Relaxed surfaces of MgPd7As2 (I4/mmm)

Miller indices refer to the conventional cell with roughly a = 4.0 Å, c = 20.3 Å. A slab's termination, or an adsorbate's site, needn't be the most stable one. Unless it was free, the lattice is the bulk crystal's, which may come from another functional.

A (116) slab (8 As, 4 Mg and 28 Pd atoms), relaxed in RPBE:
40
Lattice="5.7679 0 0 0 13.3729 0 0 0 21.3347" pbc="T T F"
Pd 1.417 1.678 7.241
Pd 4.351 1.678 7.241
As 2.884 12.989 7.245
As 2.884 8.63 7.348
Pd 0 4.101 7.522
Mg 2.884 4.077 7.505
Pd 1.521 10.805 7.485
Pd 4.247 10.805 7.485
Pd 1.47 6.572 7.658
Pd 4.298 6.572 7.658
Pd 1.438 13.111 9.303
Pd 4.33 13.111 9.303
As 0 11.077 9.428
Pd 1.449 8.847 9.536
Pd 4.319 8.847 9.536
Mg 0 2.203 9.623
Pd 2.884 2.202 9.616
As 0 6.725 9.644
Pd 1.443 4.68 9.87
Pd 4.325 4.68 9.87
Pd 1.441 11.183 11.465
Pd 4.327 11.183 11.465
Pd 0 0.289 11.719
Mg 2.884 0.287 11.712
As 2.884 9.138 11.69
Pd 1.435 7.016 11.799
Pd 4.333 7.016 11.799
As 2.884 4.786 11.906
Pd 1.446 2.752 12.032
Pd 4.322 2.752 12.032
Pd 1.414 9.291 13.677
Pd 4.354 9.291 13.677
Pd 1.363 5.058 13.85
Pd 4.405 5.058 13.85
Mg 0 11.786 13.83
Pd 2.884 11.762 13.813
As 0 7.233 13.986
Pd 1.467 0.812 14.094
Pd 4.301 0.812 14.094
As 0 2.874 14.09

A (116) slab with S added as an adsorbate (16 As, 8 Mg, 56 Pd and 1 S atoms), relaxed in RPBE with the first 40 atoms held:
81
Lattice="11.5358 0 0 0 13.3729 0 0 0 21.3347" pbc="T T F"
Pd 1.417 1.678 5.991
Pd 4.351 1.678 5.991
Pd 7.185 1.678 5.991
Pd 10.119 1.678 5.991
As 2.884 12.989 5.995
As 8.652 12.989 5.995
As 2.884 8.63 6.098
As 8.652 8.63 6.098
Pd 1.521 10.805 6.235
Pd 4.247 10.805 6.235
Pd 7.289 10.805 6.235
Pd 10.014 10.805 6.235
Pd 0 4.101 6.272
Mg 2.884 4.077 6.255
Pd 5.768 4.101 6.272
Mg 8.652 4.077 6.255
Pd 1.47 6.572 6.408
Pd 4.298 6.572 6.408
Pd 7.238 6.572 6.408
Pd 10.066 6.572 6.408
Pd 1.438 13.111 8.053
Pd 4.33 13.111 8.053
Pd 7.206 13.111 8.053
Pd 10.098 13.111 8.053
As 0 11.077 8.178
As 5.768 11.077 8.178
Pd 1.449 8.847 8.286
Pd 4.319 8.847 8.286
Pd 7.217 8.847 8.286
Pd 10.087 8.847 8.286
Mg 0 2.203 8.373
Pd 2.884 2.202 8.366
Mg 5.768 2.203 8.373
Pd 8.652 2.202 8.366
As 0 6.725 8.394
As 5.768 6.725 8.394
Pd 1.443 4.68 8.62
Pd 4.325 4.68 8.62
Pd 7.21 4.68 8.62
Pd 10.093 4.68 8.62
Pd 1.454 11.175 10.211
Pd 4.314 11.175 10.211
Pd 7.2 11.188 10.225
Pd 10.104 11.188 10.225
As 2.884 9.136 10.425
As 8.652 9.14 10.424
Pd 0.019 0.284 10.487
Mg 2.884 0.289 10.513
Pd 5.749 0.284 10.487
Mg 8.652 0.28 10.457
Pd 1.44 6.995 10.54
Pd 4.328 6.995 10.54
Pd 7.205 7.01 10.544
Pd 10.098 7.01 10.544
As 2.884 4.755 10.66
As 8.652 4.773 10.65
Pd 1.432 2.728 10.797
Pd 4.335 2.728 10.797
Pd 7.212 2.739 10.78
Pd 10.091 2.739 10.78
Pd 1.408 9.26 12.398
Pd 4.359 9.26 12.398
Pd 7.189 9.274 12.422
Pd 10.115 9.274 12.422
Pd 1.366 5.044 12.606
Pd 4.402 5.044 12.606
Pd 7.132 5.05 12.591
Pd 10.172 5.05 12.591
Pd 2.884 11.725 12.627
Pd 8.652 11.741 12.565
Mg 0.01 11.768 12.59
Mg 5.758 11.768 12.59
As 0.004 7.221 12.723
As 5.764 7.221 12.723
Pd 7.247 0.798 12.833
Pd 10.057 0.798 12.833
As 5.787 2.87 12.855
As 11.517 2.87 12.855
Pd 1.422 0.833 12.986
Pd 4.346 0.833 12.986
S 2.884 13.131 14.452

A (116) slab with S added as an adsorbate (16 As, 8 Mg, 56 Pd and 1 S atoms), relaxed in RPBE with the first 40 atoms held:
81
Lattice="11.5358 0 0 0 13.3729 0 0 0 21.3347" pbc="T T F"
Pd 1.417 1.678 5.991
Pd 4.351 1.678 5.991
Pd 7.185 1.678 5.991
Pd 10.119 1.678 5.991
As 2.884 12.989 5.995
As 8.652 12.989 5.995
As 2.884 8.63 6.098
As 8.652 8.63 6.098
Pd 1.521 10.805 6.235
Pd 4.247 10.805 6.235
Pd 7.289 10.805 6.235
Pd 10.014 10.805 6.235
Pd 0 4.101 6.272
Mg 2.884 4.077 6.255
Pd 5.768 4.101 6.272
Mg 8.652 4.077 6.255
Pd 1.47 6.572 6.408
Pd 4.298 6.572 6.408
Pd 7.238 6.572 6.408
Pd 10.066 6.572 6.408
Pd 1.438 13.111 8.053
Pd 4.33 13.111 8.053
Pd 7.206 13.111 8.053
Pd 10.098 13.111 8.053
As 0 11.077 8.178
As 5.768 11.077 8.178
Pd 1.449 8.847 8.286
Pd 4.319 8.847 8.286
Pd 7.217 8.847 8.286
Pd 10.087 8.847 8.286
Mg 0 2.203 8.373
Pd 2.884 2.202 8.366
Mg 5.768 2.203 8.373
Pd 8.652 2.202 8.366
As 0 6.725 8.394
As 5.768 6.725 8.394
Pd 1.443 4.68 8.62
Pd 4.325 4.68 8.62
Pd 7.21 4.68 8.62
Pd 10.093 4.68 8.62
Pd 1.418 11.19 10.237
Pd 4.317 11.191 10.214
Pd 7.207 11.174 10.221
Pd 10.09 11.189 10.225
As 2.874 9.145 10.419
As 8.652 9.153 10.434
Mg 2.88 0.288 10.461
Pd 5.78 0.281 10.475
Mg 8.652 0.284 10.495
Pd 11.528 0.292 10.491
Pd 1.441 7.008 10.54
Pd 4.332 7.015 10.545
Pd 10.104 7.014 10.541
Pd 7.208 7.014 10.553
As 2.889 4.785 10.653
As 8.647 4.788 10.659
Pd 4.324 2.744 10.779
Pd 7.219 2.742 10.781
Pd 10.092 2.75 10.787
Pd 1.443 2.755 10.767
Pd 10.101 9.236 12.438
Pd 1.419 9.268 12.42
Pd 4.333 9.282 12.414
Pd 7.151 9.277 12.395
Pd 4.407 5.046 12.595
Pd 7.132 5.045 12.605
Pd 1.365 5.062 12.595
Pd 10.164 5.068 12.608
Pd 8.583 11.723 12.618
Pd 2.89 11.758 12.565
Mg 5.767 11.779 12.578
As 0.008 7.223 12.733
As 5.76 7.223 12.73
Mg 0.032 11.753 12.679
Pd 1.506 0.849 12.844
Pd 4.31 0.797 12.841
As 0.015 2.906 12.831
As 5.771 2.858 12.832
Pd 7.24 0.835 12.896
Pd 10.107 0.894 12.921
S 9.839 12.49 14.39
